Relaxed point defects in As2O3 (Fd-3m)

Each is one defect in a periodic cell, named by the atoms that it adds and removes. Nearby atoms may have rearranged, and its site needn't be the most stable one. Unless it was free, the lattice is the bulk crystal's, which may come from another functional.

Nb in place of one As atom (As31NbO48, charge +2), loosely relaxed in r2SCAN+rVV10:
80
Lattice="0 10.9246 0 -10.9246 0 0 0 0 10.9246" pbc="T T T"
As -8.127 5.089 0.019
As -2.998 5.613 0.379
As -5.32 7.908 0.379
O -1.489 9.457 0.457
O -7.115 3.758 0.974
O -7.859 1.111 1.102
O -9.758 3.064 1.14
O -0.758 1.213 1.208
O -9.747 10.167 1.202
O -2.144 6.833 1.404
O -4.111 8.778 1.405
O -4.076 4.912 1.651
O -6.012 6.828 1.654
O -1.256 4.046 2.127
O -6.881 9.642 2.119
Nb -8.52 2.323 2.308
As -0.049 10.899 2.293
As -2.862 8.07 2.503
As -10.904 5.115 2.794
As -5.127 5.783 2.833
As -5.798 10.913 2.759
As -2.47 2.996 2.991
As -7.929 8.435 2.994
O -9.756 1.156 3.052
O -3.939 6.984 3.465
O -7.113 0.976 3.751
O -9.966 3.816 3.807
O -1.256 2.135 4.041
O -0.947 5.935 4.041
O -8.787 9.665 4.027
O -4.992 9.974 4.031
O -3.055 4.194 4.188
O -6.73 7.865 4.193
O -4.073 1.659 4.92
O -9.267 6.854 4.935
As -8.125 0.024 5.082
As -10.902 2.801 5.107
As -2.109 5.278 5.271
As -5.646 8.816 5.269
As -2.999 0.384 5.619
As -10.545 7.929 5.627
As -5.124 2.842 5.787
As -8.089 5.8 5.806
O -0.947 4.048 5.927
O -6.875 9.993 5.905
O -0.391 6.738 6.741
O -4.197 10.538 6.728
O -2.144 1.406 6.841
O -6.011 1.662 6.83
O -9.519 8.792 6.842
O -9.269 4.925 6.86
O -3.936 3.473 6.988
O -7.455 6.994 7.001
O -1.489 9.44 7.506
As -5.324 0.383 7.91
O -6.727 4.198 7.862
As -10.548 5.621 7.933
As -2.863 2.507 8.076
As -8.42 8.075 8.081
As -2.636 8.296 8.298
As -0.354 10.597 8.272
As -7.927 2.999 8.432
O -4.113 1.408 8.781
As -5.641 5.274 8.813
O -9.52 6.835 8.798
O -1.489 7.503 9.442
O -3.439 9.437 9.439
O -1.489 0.453 9.46
O -10.485 9.472 9.473
O -6.879 2.13 9.641
O -8.787 4.034 9.66
O -4.985 4.036 9.972
O -6.871 5.904 9.991
O -9.749 1.204 10.162
O -4.195 6.724 10.534
As -0.354 8.269 10.598
As -2.677 10.585 10.588
As -8.709 10.839 10.836
As -0.054 2.295 10.889
As -5.795 2.766 10.911

Nb in place of one As atom (As31NbO48, atomic moments summing to 1.6 μB), loosely relaxed in r2SCAN+rVV10:
80
Lattice="0 10.9246 0 -10.9246 0 0 0 0 10.9246" pbc="T T T"
As -8.42 0.137 0.138
As -10.773 2.471 0.148
As -2.992 5.628 0.291
As -5.299 7.923 0.287
O -1.42 9.507 0.5
O -6.972 3.901 0.762
O -7.477 1.195 1.224
O -0.611 1.329 1.321
O -9.725 3.366 1.3
O -9.56 10.332 1.341
O -2.166 6.819 1.367
O -4.111 8.757 1.361
O -4.111 4.89 1.503
O -6.037 6.803 1.5
O -1.367 4.081 2.146
O -6.842 9.539 2.128
As -10.776 0.146 2.458
Nb -8.406 2.472 2.471
As -2.911 8.018 2.487
As -5.197 5.725 2.677
As -5.757 10.797 2.816
As -0.107 5.161 2.852
As -2.525 2.968 2.969
As -7.969 8.408 2.969
O -9.716 1.282 3.356
O -4.026 6.907 3.376
O -6.97 0.753 3.898
O -10.188 3.963 3.957
O -1.359 2.15 4.076
O -1.176 5.977 4.062
O -8.779 9.597 4.065
O -4.955 9.755 4.054
O -3.216 4.149 4.151
O -6.792 7.72 4.152
O -4.113 1.504 4.891
O -9.427 6.82 4.902
As -8.055 10.848 5.137
As -0.102 2.86 5.158
As -2.322 5.262 5.259
As -5.672 8.614 5.252
As -2.992 0.292 5.623
As -10.642 7.936 5.634
As -5.2 2.677 5.724
As -8.258 5.728 5.735
O -1.173 4.068 5.97
O -6.858 9.779 5.956
O -2.166 1.369 6.814
O -6.037 1.5 6.806
O -9.43 4.896 6.827
O -0.505 6.775 6.772
O -9.561 8.767 6.818
O -4.156 10.43 6.76
O -4.028 3.374 6.906
O -7.554 6.905 6.912
O -1.422 9.505 7.55
O -6.79 4.147 7.723
As -5.297 0.286 7.922
As -10.646 5.638 7.936
As -2.908 2.49 8.014
As -8.442 8.022 8.019
As -0.272 10.653 8.34
As -7.966 2.968 8.422
As -2.566 8.361 8.35
As -5.673 5.252 8.612
O -4.109 1.364 8.752
O -9.564 6.824 8.765
O -1.418 0.513 9.492
O -1.422 7.566 9.496
O -10.416 9.508 9.495
O -3.359 9.507 9.493
O -6.837 2.136 9.557
O -8.778 4.072 9.602
O -4.948 4.061 9.758
O -6.856 5.959 9.779
O -9.544 1.362 10.345
O -4.156 6.764 10.43
As -0.272 8.355 10.644
As -2.571 10.656 10.642
As -5.748 2.831 10.806
As -8.052 5.143 10.849

Nb in place of one As atom (As31NbO48, charge -2), loosely relaxed in r2SCAN+rVV10:
80
Lattice="0 10.9246 0 -10.9246 0 0 0 0 10.9246" pbc="T T T"
As -8.403 0.157 0.174
As -10.764 2.525 0.176
As -3.03 5.585 0.325
As -5.346 7.895 0.324
O -1.423 9.508 0.482
O -6.999 3.917 0.759
O -7.483 1.217 1.288
O -9.701 3.438 1.294
O -0.586 1.367 1.352
O -2.184 6.805 1.363
O -4.126 8.743 1.36
O -9.56 10.339 1.352
O -6.056 6.778 1.55
O -4.145 4.873 1.551
O -1.386 4.083 2.101
O -6.844 9.532 2.102
As -10.765 0.162 2.496
Nb -8.428 2.489 2.498
As -2.915 8.016 2.485
As -5.22 5.706 2.745
As -0.081 5.141 2.8
As -5.783 10.837 2.795
As -2.516 2.948 2.935
As -7.98 8.404 2.939
O -9.679 1.246 3.42
O -4.011 6.918 3.391
O -6.999 0.748 3.886
O -10.175 3.924 3.893
O -1.138 5.951 4.042
O -4.974 9.785 4.042
O -1.349 2.129 4.051
O -3.187 4.13 4.135
O -6.796 7.737 4.139
O -8.797 9.575 4.052
O -4.163 1.543 4.886
O -9.383 6.761 4.894
As -0.034 2.813 5.117
As -8.11 10.892 5.113
As -2.274 5.222 5.241
As -5.703 8.651 5.242
As -3.032 0.332 5.593
As -10.596 7.893 5.598
As -5.255 2.733 5.714
As -8.193 5.669 5.719
O -1.112 4.038 5.943
O -6.886 9.815 5.942
O -4.175 10.456 6.747
O -2.182 1.378 6.8
O -6.054 1.536 6.814
O -9.388 4.872 6.822
O -0.472 6.75 6.753
O -9.545 8.742 6.801
O -4.029 3.396 6.907
O -7.526 6.895 6.911
O -1.423 9.502 7.543
O -6.777 4.145 7.761
As -5.309 0.317 7.913
As -10.609 5.617 7.92
As -2.907 2.514 8.002
As -8.41 8.018 8.005
As -2.567 8.358 8.341
As -0.27 10.656 8.33
As -7.963 2.959 8.435
O -4.099 1.374 8.743
As -5.668 5.252 8.662
O -9.55 6.827 8.747
O -1.421 0.507 9.481
O -1.421 7.568 9.486
O -10.423 9.507 9.484
O -3.359 9.507 9.483
O -6.836 2.131 9.582
O -8.791 4.084 9.584
O -4.949 4.055 9.806
O -6.865 5.966 9.807
O -9.543 1.382 10.378
O -4.187 6.74 10.464
As -0.266 8.353 10.638
As -2.577 10.665 10.634
As -5.764 2.82 10.861
As -8.098 5.153 10.864

Nb in place of one As atom (As31NbO48, charge -4), loosely relaxed in r2SCAN+rVV10:
80
Lattice="0 10.9246 0 -10.9246 0 0 0 0 10.9246" pbc="T T T"
As -5.844 2.731 0.05
As -8.197 5.079 0.048
As -8.414 0.17 0.201
As -10.756 2.51 0.2
As -3.065 5.558 0.38
As -5.371 7.863 0.378
O -1.433 9.492 0.467
O -7.066 3.86 0.83
O -7.534 1.264 1.291
O -9.662 3.389 1.291
O -0.598 1.343 1.375
O -2.188 6.805 1.359
O -4.123 8.741 1.356
O -9.58 10.328 1.377
O -4.154 4.876 1.637
O -6.055 6.774 1.634
O -1.329 4.062 2.092
O -6.864 9.596 2.091
As -10.751 0.173 2.541
As -2.899 8.031 2.486
Nb -8.313 2.612 2.638
As -5.828 0.034 2.773
As -10.889 5.1 2.769
As -5.238 5.692 2.849
As -2.489 2.953 2.925
As -7.97 8.439 2.928
O -9.666 1.261 3.417
O -3.978 6.951 3.42
O -7.052 0.797 3.904
O -10.131 3.874 3.902
O -1.021 5.939 4.014
O -4.984 9.905 4.015
O -1.351 2.114 4.056
O -3.105 4.162 4.13
O -6.765 7.817 4.132
O -8.814 9.574 4.057
O -4.162 1.634 4.858
O -9.29 6.76 4.857
As -0.007 2.762 5.12
As -8.161 10.915 5.118
As -2.172 5.249 5.218
As -5.679 8.755 5.216
As -3.044 0.414 5.572
As -8.079 5.645 5.65
As -10.509 7.879 5.569
As -5.277 2.844 5.651
O -1.044 4.035 5.933
O -6.89 9.881 5.938
O -9.301 4.862 6.75
O -0.392 6.731 6.714
O -4.192 10.531 6.716
O -2.184 1.424 6.804
O -6.061 1.623 6.75
O -9.5 8.738 6.801
O -4.011 3.452 6.911
O -7.471 6.911 6.912
O -1.403 9.519 7.534
O -6.815 4.11 7.847
As -5.347 0.406 7.865
As -10.519 5.576 7.864
As -2.916 2.563 8.008
As -8.36 8.007 8.007
As -2.553 8.371 8.309
As -0.253 10.67 8.344
As -8.021 2.905 8.46
O -4.118 1.414 8.725
O -9.51 6.805 8.723
As -5.728 5.195 8.783
O -1.424 0.504 9.484
O -1.423 7.563 9.458
O -10.42 9.499 9.486
O -3.36 9.502 9.456
O -6.896 2.072 9.607
O -8.861 4.029 9.606
O -5.017 3.994 9.929
O -6.933 5.903 9.928
O -9.588 1.336 10.363
O -4.224 6.704 10.51
As -0.274 8.339 10.623
As -2.584 10.651 10.622

Nb in place of one As atom (As31NbO48, charge -1, atomic moments summing to 2.3 μB), loosely relaxed in r2SCAN+rVV10:
80
Lattice="0 10.9246 0 -10.9246 0 0 0 0 10.9246" pbc="T T T"
As -8.412 0.169 0.17
As -10.751 2.515 0.175
As -3.006 5.615 0.297
As -5.314 7.913 0.298
O -1.43 9.499 0.495
O -7.002 3.915 0.756
O -7.466 1.226 1.227
O -9.69 3.454 1.234
O -0.576 1.367 1.37
O -2.171 6.816 1.359
O -4.113 8.751 1.357
O -9.557 10.348 1.37
O -4.116 4.889 1.52
O -6.035 6.8 1.519
O -1.371 4.076 2.128
O -6.849 9.547 2.126
As -10.753 0.171 2.517
As -2.908 8.019 2.482
Nb -8.366 2.548 2.555
As -5.198 5.722 2.701
As -0.072 5.124 2.817
As -5.802 10.848 2.81
As -2.52 2.961 2.956
As -7.965 8.402 2.957
O -4.013 6.912 3.379
O -9.696 1.227 3.46
O -7.005 0.753 3.915
O -10.171 3.922 3.924
O -1.134 5.953 4.043
O -4.973 9.791 4.041
O -1.373 2.133 4.072
O -3.198 4.147 4.144
O -6.78 7.727 4.146
O -8.793 9.551 4.07
O -4.119 1.522 4.884
O -9.405 6.803 4.893
As -0.075 2.815 5.123
As -8.111 10.851 5.119
As -2.277 5.247 5.245
As -5.679 8.649 5.243
As -3.006 0.304 5.609
As -10.626 7.916 5.614
As -5.201 2.701 5.719
As -8.225 5.721 5.727
O -1.135 4.045 5.949
O -6.88 9.793 5.946
O -4.168 10.441 6.748
O -2.169 1.364 6.81
O -6.037 1.52 6.797
O -9.408 4.889 6.808
O -0.49 6.756 6.754
O -9.564 8.755 6.811
O -4.014 3.38 6.907
O -7.545 6.91 6.912
O -1.424 9.502 7.55
O -6.78 4.145 7.725
As -5.31 0.3 7.909
As -10.629 5.617 7.916
As -2.907 2.486 8.013
As -8.441 8.019 8.016
As -2.568 8.36 8.349
As -0.273 10.654 8.345
As -7.967 2.959 8.404
As -5.678 5.243 8.65
O -4.111 1.361 8.745
O -9.567 6.817 8.75
O -1.428 0.505 9.489
O -6.85 2.13 9.548
O -1.426 7.562 9.493
O -10.425 9.499 9.491
O -3.365 9.503 9.491
O -8.795 4.073 9.553
O -4.969 4.042 9.792
O -6.879 5.945 9.795
O -9.556 1.368 10.351
O -4.17 6.754 10.439
As -0.276 8.354 10.645
As -2.574 10.654 10.643
As -5.801 2.811 10.849
As -8.108 5.117 10.854

Nb in place of one As atom (As31NbO48, charge +1, atomic moments summing to 0.8 μB), loosely relaxed in r2SCAN+rVV10:
80
Lattice="0 10.9246 0 -10.9246 0 0 0 0 10.9246" pbc="T T T"
As -8.547 0.051 0.045
As -10.871 2.389 0.054
As -2.989 5.628 0.321
As -5.299 7.924 0.318
O -1.454 9.488 0.483
O -7.034 3.874 0.834
O -7.683 1.195 1.191
O -9.718 3.239 1.199
O -0.667 1.288 1.283
O -9.644 10.261 1.28
O -2.153 6.824 1.387
O -4.107 8.766 1.384
O -4.093 4.899 1.556
O -6.024 6.818 1.554
O -1.304 4.068 2.137
O -6.862 9.604 2.129
As -10.87 0.059 2.384
Nb -8.511 2.4 2.394
As -2.89 8.038 2.498
As -5.172 5.745 2.729
As -0.055 5.155 2.838
As -5.774 10.855 2.824
As -2.489 2.983 2.979
As -7.946 8.424 2.979
O -9.718 1.205 3.233
O -3.992 6.932 3.41
O -7.037 0.826 3.868
O -10.09 3.893 3.884
O -1.304 2.143 4.064
O -1.079 5.969 4.057
O -8.786 9.614 4.057
O -4.961 9.839 4.051
O -3.145 4.168 4.161
O -6.762 7.773 4.163
O -4.09 1.558 4.901
O -9.364 6.833 4.916
As -0.055 2.849 5.148
As -8.081 10.865 5.137
As -2.239 5.271 5.259
As -5.658 8.682 5.256
As -2.987 0.324 5.629
As -10.599 7.94 5.636
As -5.17 2.731 5.745
As -8.189 5.756 5.762
O -6.859 9.844 5.949
O -1.079 4.071 5.956
O -2.15 1.388 6.826
O -6.025 1.556 6.817
O -9.364 4.907 6.839
O -0.455 6.766 6.764
O -9.533 8.78 6.83
O -4.164 10.467 6.753
O -3.991 3.412 6.931
O -7.505 6.94 6.943
O -1.457 9.477 7.537
O -6.757 4.163 7.775
As -5.3 0.32 7.92
As -10.602 5.636 7.938
As -2.891 2.499 8.037
As -8.421 8.045 8.045
As -2.604 8.327 8.325
As -0.312 10.629 8.318
As -7.945 2.982 8.428
As -5.653 5.259 8.684
O -4.109 1.385 8.765
O -9.535 6.83 8.777
O -1.455 0.483 9.487
O -1.457 7.539 9.476
O -10.455 9.491 9.489
O -3.399 9.472 9.472
O -6.86 2.137 9.61
O -8.782 4.064 9.617
O -4.957 4.054 9.842
O -6.856 5.951 9.845
O -9.645 1.285 10.253
O -4.164 6.754 10.465
As -0.312 8.318 10.627
As -2.627 10.623 10.623
As -5.771 2.828 10.861
As -8.079 5.144 10.87

Nb in place of one As atom (As31NbO48, charge +2), relaxed in HSE06:
80
Lattice="0 10.9246 0 -10.9246 0 0 0 0 10.9246" pbc="T T T"
As -8.126 5.086 0.018
As -3.005 5.617 0.383
As -5.311 7.904 0.382
O -1.479 9.471 0.455
O -7.117 3.757 0.947
O -7.874 1.112 1.107
O -9.752 3.047 1.148
O -0.751 1.213 1.212
O -9.748 10.174 1.202
O -2.155 6.834 1.398
O -4.105 8.767 1.401
O -4.079 4.92 1.648
O -5.999 6.827 1.652
O -1.255 4.042 2.133
O -6.883 9.644 2.126
Nb -8.521 2.318 2.306
As -0.043 10.903 2.288
As -2.861 8.068 2.494
As -10.91 5.109 2.796
As -5.119 5.789 2.827
As -5.804 10.911 2.76
O -9.75 1.158 3.043
As -2.458 2.997 2.996
As -7.927 8.448 3
O -3.935 6.986 3.45
O -7.114 0.948 3.753
O -9.995 3.816 3.808
O -1.253 2.135 4.039
O -0.946 5.926 4.039
O -8.784 9.669 4.029
O -4.998 9.979 4.026
O -3.037 4.19 4.186
O -6.733 7.88 4.192
O -4.077 1.651 4.924
O -9.275 6.849 4.936
As -8.126 0.024 5.08
As -10.907 2.803 5.102
As -2.097 5.269 5.264
As -5.656 8.833 5.258
As -3.004 0.385 5.619
As -10.544 7.922 5.627
As -5.118 2.831 5.79
As -8.1 5.806 5.808
O -0.945 4.044 5.919
O -6.879 9.999 5.895
O -0.386 6.743 6.744
O -4.191 10.542 6.73
O -2.155 1.4 6.837
O -6 1.656 6.827
O -9.525 8.779 6.838
O -9.275 4.933 6.851
O -3.935 3.454 6.989
O -7.473 6.997 6.999
O -1.485 9.448 7.529
As -5.314 0.385 7.902
O -6.731 4.196 7.877
As -10.546 5.626 7.922
As -2.863 2.497 8.07
As -8.43 8.073 8.074
As -2.633 8.301 8.302
As -0.354 10.599 8.288
As -7.925 3.003 8.444
O -4.108 1.403 8.767
As -5.654 5.263 8.829
O -9.525 6.837 8.78
O -1.485 7.529 9.448
O -3.416 9.444 9.445
O -1.479 0.454 9.472
O -10.486 9.484 9.484
O -6.882 2.13 9.641
O -8.783 4.033 9.665
O -4.998 4.028 9.974
O -6.877 5.9 9.995
O -9.75 1.202 10.171
O -4.189 6.729 10.54
As -0.354 8.287 10.6
As -2.664 10.589 10.59
As -8.714 10.844 10.842
As -0.047 2.286 10.897
As -5.803 2.763 10.908

Nb in place of one As atom (As31NbO48, charge +1, atomic moments summing to 0.8 μB), loosely relaxed in HSE06:
80
Lattice="0 10.9246 0 -10.9246 0 0 0 0 10.9246" pbc="T T T"
As -8.541 0.061 0.06
As -10.856 2.399 0.07
As -2.999 5.628 0.322
As -5.296 7.918 0.32
O -1.436 9.498 0.485
O -7.033 3.881 0.794
O -7.67 1.195 1.191
O -9.713 3.254 1.202
O -0.64 1.295 1.291
O -9.641 10.283 1.288
O -2.167 6.824 1.377
O -4.106 8.757 1.376
O -4.099 4.907 1.551
O -6.015 6.816 1.55
O -1.317 4.067 2.146
O -6.862 9.597 2.142
As -10.856 0.074 2.396
Nb -8.516 2.391 2.385
As -2.893 8.035 2.486
As -5.166 5.752 2.721
As -0.072 5.146 2.844
As -5.781 10.843 2.834
As -2.49 2.984 2.983
As -7.944 8.425 2.983
O -9.712 1.209 3.249
O -3.991 6.932 3.391
O -7.031 0.8 3.879
O -10.124 3.896 3.892
O -1.316 2.149 4.067
O -1.091 5.956 4.061
O -8.778 9.604 4.063
O -4.971 9.829 4.055
O -3.137 4.165 4.162
O -6.762 7.78 4.162
O -4.098 1.556 4.908
O -9.369 6.825 4.914
As -0.07 2.849 5.144
As -8.075 10.852 5.137
As -2.241 5.264 5.26
As -5.662 8.681 5.257
As -2.999 0.326 5.629
As -10.6 7.925 5.632
As -5.167 2.726 5.753
As -8.198 5.758 5.759
O -6.86 9.834 5.947
O -1.09 4.065 5.954
O -2.167 1.381 6.825
O -6.015 1.553 6.816
O -9.369 4.914 6.826
O -0.45 6.763 6.763
O -9.544 8.76 6.824
O -4.164 10.473 6.755
O -3.992 3.396 6.933
O -7.53 6.937 6.937
O -1.444 9.487 7.561
O -6.763 4.164 7.781
As -5.296 0.322 7.916
As -10.601 5.632 7.925
As -2.895 2.489 8.035
As -8.435 8.036 8.036
As -2.587 8.341 8.339
As -0.302 10.633 8.332
As -7.945 2.983 8.423
As -5.662 5.26 8.678
O -4.107 1.378 8.755
O -9.545 6.825 8.76
O -1.436 0.489 9.496
O -1.444 7.562 9.485
O -10.447 9.5 9.498
O -3.37 9.484 9.483
O -6.863 2.142 9.595
O -8.777 4.065 9.602
O -4.972 4.057 9.826
O -6.86 5.951 9.831
O -9.64 1.291 10.283
O -4.164 6.756 10.472
As -0.302 8.333 10.63
As -2.602 10.629 10.627
As -5.78 2.835 10.84
As -8.077 5.141 10.849

Nb in place of one As atom (As31NbO48, atomic moments summing to 1.6 μB), loosely relaxed in HSE06:
80
Lattice="0 10.9246 0 -10.9246 0 0 0 0 10.9246" pbc="T T T"
As -8.417 0.135 0.135
As -10.77 2.473 0.152
As -2.995 5.634 0.289
As -5.293 7.92 0.286
O -1.414 9.51 0.498
O -6.973 3.896 0.746
O -7.476 1.19 1.209
O -0.594 1.33 1.324
O -9.719 3.352 1.298
O -9.553 10.353 1.347
O -2.177 6.819 1.364
O -4.112 8.746 1.361
O -4.109 4.9 1.496
O -6.025 6.805 1.495
O -6.843 9.541 2.14
O -1.367 4.083 2.158
Nb -8.406 2.449 2.444
As -10.772 0.151 2.464
As -2.915 8.014 2.48
As -5.195 5.725 2.664
As -5.763 10.797 2.816
As -0.112 5.155 2.859
As -2.518 2.973 2.973
As -7.966 8.414 2.971
O -9.711 1.289 3.34
O -4.03 6.903 3.353
O -6.974 0.742 3.892
O -10.205 3.965 3.962
O -4.966 9.759 4.048
O -1.362 2.16 4.079
O -3.206 4.148 4.147
O -1.175 5.969 4.063
O -6.794 7.731 4.147
O -8.769 9.594 4.066
O -4.112 1.5 4.9
O -9.433 6.822 4.911
As -8.055 10.845 5.128
As -0.11 2.863 5.154
As -5.681 8.623 5.24
As -2.315 5.254 5.252
As -2.998 0.291 5.629
As -10.642 7.934 5.642
As -5.198 2.667 5.725
As -8.269 5.732 5.736
O -6.861 9.783 5.944
O -1.174 4.066 5.968
O -2.179 1.367 6.815
O -6.026 1.497 6.806
O -9.435 4.909 6.827
O -0.496 6.778 6.777
O -9.561 8.756 6.821
O -4.155 10.435 6.764
O -4.033 3.358 6.901
O -7.573 6.904 6.907
O -1.416 9.51 7.575
O -6.795 4.147 7.737
As -5.292 0.286 7.919
As -10.644 5.645 7.936
As -2.915 2.484 8.009
As -8.446 8.019 8.017
As -7.966 2.97 8.425
As -2.558 8.368 8.362
As -0.27 10.655 8.354
As -5.683 5.246 8.621
O -4.111 1.363 8.743
O -9.563 6.825 8.757
O -1.414 0.507 9.501
O -1.415 7.583 9.504
O -10.421 9.512 9.503
O -3.34 9.511 9.502
O -6.839 2.144 9.551
O -8.769 4.071 9.601
O -4.962 4.057 9.759
O -6.859 5.949 9.785
O -9.542 1.363 10.361
O -4.154 6.767 10.433
As -0.269 8.364 10.648
As -2.56 10.657 10.648
As -5.755 2.827 10.799
As -8.052 5.136 10.848

Nb in place of one As atom (As31NbO48, charge -1, atomic moments summing to 2.3 μB), relaxed in HSE06:
80
Lattice="0 10.9246 0 -10.9246 0 0 0 0 10.9246" pbc="T T T"
As -8.404 0.173 0.176
As -10.747 2.525 0.178
As -3.01 5.621 0.295
As -5.305 7.912 0.296
O -1.422 9.504 0.496
O -7.002 3.916 0.732
O -7.447 1.216 1.217
O -9.7 3.475 1.221
O -0.553 1.38 1.378
O -2.182 6.815 1.355
O -4.113 8.742 1.355
O -9.547 10.37 1.379
O -4.116 4.898 1.512
O -6.026 6.805 1.512
O -1.373 4.077 2.141
O -6.849 9.546 2.139
As -10.749 0.176 2.522
Nb -8.382 2.533 2.536
As -2.914 8.012 2.474
As -5.199 5.723 2.682
As -0.074 5.115 2.813
As -5.809 10.846 2.807
As -2.514 2.962 2.959
As -7.964 8.408 2.96
O -4.02 6.904 3.353
O -9.705 1.218 3.474
O -7.005 0.733 3.912
O -10.19 3.92 3.92
O -1.131 5.942 4.037
O -4.984 9.793 4.034
O -1.375 2.142 4.075
O -3.188 4.143 4.137
O -6.782 7.734 4.139
O -8.783 9.549 4.073
O -4.12 1.516 4.896
O -9.412 6.805 4.898
As -0.078 2.814 5.114
As -8.111 10.848 5.109
As -2.267 5.237 5.232
As -5.688 8.658 5.231
As -3.013 0.301 5.619
As -10.626 7.913 5.62
As -5.203 2.686 5.721
As -8.242 5.723 5.725
O -1.133 4.042 5.938
O -6.884 9.793 5.935
O -2.184 1.362 6.811
O -6.029 1.513 6.803
O -9.413 4.898 6.808
O -0.482 6.76 6.759
O -9.565 8.742 6.812
O -4.166 10.443 6.756
O -4.025 3.362 6.899
O -7.566 6.902 6.902
O -1.415 9.51 7.579
O -6.786 4.141 7.737
As -5.305 0.298 7.909
As -10.628 5.623 7.914
As -2.918 2.481 8.006
As -8.446 8.01 8.008
As -7.966 2.96 8.411
As -2.556 8.369 8.365
As -0.268 10.656 8.365
O -4.112 1.359 8.739
As -5.691 5.234 8.657
O -9.566 6.815 8.742
O -1.421 0.502 9.5
O -6.85 2.138 9.547
O -1.416 7.581 9.505
O -10.423 9.505 9.501
O -3.344 9.509 9.504
O -8.783 4.075 9.551
O -4.986 4.037 9.791
O -6.885 5.94 9.793
O -9.546 1.378 10.374
O -4.166 6.758 10.442
As -0.269 8.367 10.652
As -2.558 10.656 10.65
As -5.81 2.808 10.844
As -8.109 5.113 10.848

Nb in place of one As atom (As31NbO48, charge -2), loosely relaxed in HSE06:
80
Lattice="0 10.9246 0 -10.9246 0 0 0 0 10.9246" pbc="T T T"
As -8.394 0.194 0.2
As -10.727 2.534 0.202
As -3.027 5.603 0.314
As -5.326 7.895 0.315
O -1.414 9.517 0.489
O -6.996 3.928 0.727
O -7.465 1.237 1.296
O -9.677 3.457 1.295
O -0.558 1.382 1.369
O -2.195 6.809 1.36
O -4.122 8.729 1.361
O -9.548 10.363 1.368
O -4.141 4.891 1.525
O -6.041 6.781 1.525
O -1.4 4.071 2.106
O -6.849 9.535 2.108
As -10.753 0.174 2.505
As -2.926 8.002 2.487
Nb -8.412 2.503 2.559
As -5.222 5.703 2.714
As -0.102 5.118 2.792
As -5.803 10.837 2.794
As -2.518 2.943 2.949
As -7.972 8.413 2.949
O -4.026 6.901 3.365
O -9.694 1.22 3.466
O -7.014 0.717 3.891
O -10.205 3.915 3.885
O -1.146 5.931 4.037
O -4.989 9.786 4.035
O -1.361 2.131 4.055
O -3.183 4.125 4.135
O -6.793 7.744 4.133
O -8.796 9.554 4.058
O -4.165 1.538 4.891
O -9.39 6.761 4.895
As -0.035 2.8 5.106
As -8.125 10.875 5.105
As -2.263 5.205 5.239
As -5.711 8.664 5.234
As -3.04 0.338 5.602
As -10.591 7.885 5.603
As -5.255 2.725 5.707
As -8.202 5.67 5.709
O -1.112 4.026 5.935
O -6.894 9.808 5.935
O -2.202 1.376 6.807
O -6.047 1.533 6.805
O -9.394 4.884 6.811
O -0.461 6.75 6.755
O -9.55 8.721 6.809
O -4.175 10.466 6.753
O -4.036 3.375 6.907
O -7.549 6.887 6.907
O -1.413 9.515 7.569
O -6.784 4.135 7.747
As -5.312 0.324 7.906
As -10.605 5.614 7.911
As -2.922 2.507 8.003
As -8.416 8.002 8.004
As -0.267 10.663 8.348
As -7.961 2.954 8.42
As -2.551 8.379 8.361
As -5.681 5.233 8.647
O -4.11 1.372 8.741
O -9.553 6.817 8.742
O -1.41 0.509 9.495
O -1.408 7.594 9.499
O -10.421 9.522 9.495
O -3.337 9.521 9.498
O -6.842 2.143 9.571
O -8.782 4.078 9.56
O -4.968 4.05 9.791
O -6.869 5.951 9.783
O -9.522 1.404 10.393
O -4.177 6.75 10.454
As -0.261 8.378 10.644
As -2.554 10.67 10.643
As -8.091 5.13 10.84
As -5.784 2.828 10.858

Nb in place of one As atom (As31NbO48, charge -4), loosely relaxed in HSE06:
80
Lattice="0 10.9246 0 -10.9246 0 0 0 0 10.9246" pbc="T T T"
As -8.206 5.05 0.05
As -5.875 2.72 0.052
As -8.407 0.185 0.212
As -10.74 2.517 0.211
As -3.074 5.562 0.406
As -5.364 7.854 0.407
O -1.426 9.498 0.462
O -7.079 3.847 0.808
O -7.545 1.269 1.294
O -9.657 3.38 1.294
O -0.58 1.347 1.372
O -2.197 6.809 1.367
O -4.117 8.73 1.367
O -9.578 10.345 1.372
O -4.158 4.877 1.646
O -6.049 6.769 1.646
O -1.332 4.055 2.1
O -6.87 9.595 2.101
As -10.734 0.191 2.542
As -2.908 8.017 2.499
Nb -8.278 2.648 2.664
As -5.852 0.039 2.76
As -10.888 5.074 2.758
As -2.485 2.958 2.936
As -5.257 5.67 2.858
As -7.968 8.441 2.935
O -9.651 1.275 3.392
O -3.985 6.942 3.412
O -7.058 0.78 3.89
O -10.145 3.868 3.888
O -1.014 5.923 3.997
O -5.003 9.911 3.998
O -1.352 2.117 4.054
O -3.092 4.159 4.13
O -6.768 7.834 4.129
O -8.809 9.573 4.054
O -4.17 1.647 4.864
O -9.277 6.754 4.862
As -0.002 2.762 5.09
As -8.164 10.923 5.092
As -2.15 5.24 5.203
As -5.686 8.774 5.203
As -3.06 0.436 5.569
As -5.295 2.856 5.637
As -8.068 5.629 5.636
As -10.488 7.864 5.568
O -1.037 4.025 5.914
O -6.901 9.888 5.914
O -6.06 1.635 6.748
O -9.289 4.863 6.747
O -0.371 6.73 6.714
O -4.193 10.554 6.714
O -2.2 1.426 6.803
O -9.498 8.723 6.803
O -4.02 3.446 6.907
O -7.478 6.904 6.907
O -1.404 9.52 7.552
As -10.5 5.575 7.85
As -5.348 0.423 7.851
O -6.814 4.11 7.865
As -2.933 2.566 7.994
As -8.358 7.991 7.994
As -2.545 8.38 8.33
As -0.261 10.663 8.353
As -8.011 2.913 8.464
O -4.121 1.414 8.714
O -9.51 6.803 8.714
As -5.738 5.186 8.809
O -1.421 0.495 9.488
O -1.418 7.581 9.469
O -10.429 9.503 9.487
O -3.343 9.507 9.469
O -6.901 2.073 9.604
O -8.852 4.023 9.604
O -5.038 3.978 9.937
O -6.947 5.886 9.936
O -9.582 1.342 10.375
O -4.221 6.707 10.537
As -0.274 8.353 10.626
As -2.57 10.651 10.626
